Relaxed surfaces of Rh (Fm-3m)

Miller indices refer to the conventional cell with roughly a = 3.8 Å. A slab's termination, or an adsorbate's site, needn't be the most stable one. Unless it was free, the lattice is the bulk crystal's, which may come from another functional.

A (310) slab (Rh52), relaxed in r2SCAN:
52
Lattice="7.1091 0 0 3.0467 6.4231 0 0 0 29.9615" pbc="T T F"
Rh -0.001 0 7.372
Rh 7.624 2.544 7.893
Rh 5.566 5.798 7.893
Rh 8.103 5.125 8.397
Rh 3.037 1.921 8.466
Rh 5.551 1.315 8.954
Rh 3.567 4.452 8.954
Rh 6.093 3.853 9.547
Rh 1.017 0.644 9.608
Rh 8.643 3.242 10.19
Rh 6.634 6.42 10.19
Rh 4.078 2.579 10.779
Rh 9.152 5.788 10.777
Rh 6.598 1.932 11.372
Rh 4.574 5.134 11.372
Rh 2.035 1.287 11.964
Rh 7.108 4.496 11.984
Rh 4.575 0.632 12.576
Rh 2.532 3.863 12.576
Rh 0.003 0.002 13.181
Rh 5.069 3.206 13.182
Rh 7.617 2.56 13.774
Rh 5.578 5.784 13.774
Rh 3.053 1.931 14.384
Rh 8.116 5.133 14.383
Rh 5.587 1.282 14.981
Rh 3.553 4.499 14.981
Rh 1.025 0.648 15.579
Rh 6.087 3.85 15.577
Rh 8.633 3.22 16.188
Rh 6.609 6.42 16.188
Rh 4.072 2.575 16.779
Rh 9.138 5.779 16.78
Rh 6.608 1.918 17.385
Rh 4.565 5.148 17.385
Rh 2.032 1.285 17.977
Rh 7.105 4.494 17.998
Rh 4.567 0.647 18.59
Rh 2.542 3.849 18.59
Rh 5.062 3.202 19.183
Rh 10.144 6.416 19.184
Rh 7.606 2.539 19.772
Rh 5.553 5.784 19.772
Rh 3.047 1.927 20.414
Rh 8.123 5.137 20.354
Rh 5.573 1.329 21.008
Rh 3.589 4.466 21.008
Rh 6.103 3.86 21.495
Rh 1.037 0.656 21.564
Rh 8.625 3.237 22.068
Rh 6.621 6.406 22.068
Rh 9.141 5.781 22.589

A (310) slab (Rh26), relaxed in r2SCAN:
26
Lattice="3.8 0 0 0 6.0083 0 0 0 29.3607" pbc="T T F"
Rh 0 0.017 7.321
Rh 1.9 1.785 7.868
Rh 0 3.592 8.396
Rh 1.9 5.384 8.94
Rh 0 1.22 9.583
Rh 1.9 3.034 10.19
Rh 0 4.807 10.765
Rh 1.9 0.599 11.374
Rh 0 2.404 11.97
Rh 1.9 4.201 12.587
Rh 0 6.002 13.172
Rh 1.9 1.797 13.774
Rh 0 3.606 14.39
Rh 1.9 5.406 14.971
Rh 0 1.207 15.586
Rh 1.9 3.011 16.189
Rh 0 4.811 16.774
Rh 1.9 0.601 17.391
Rh 0 2.405 17.986
Rh 1.9 4.205 18.595
Rh 0 5.978 19.17
Rh 1.9 1.784 19.777
Rh 0 3.628 20.421
Rh 1.9 5.42 20.964
Rh 0 1.219 21.492
Rh 1.9 2.987 22.04
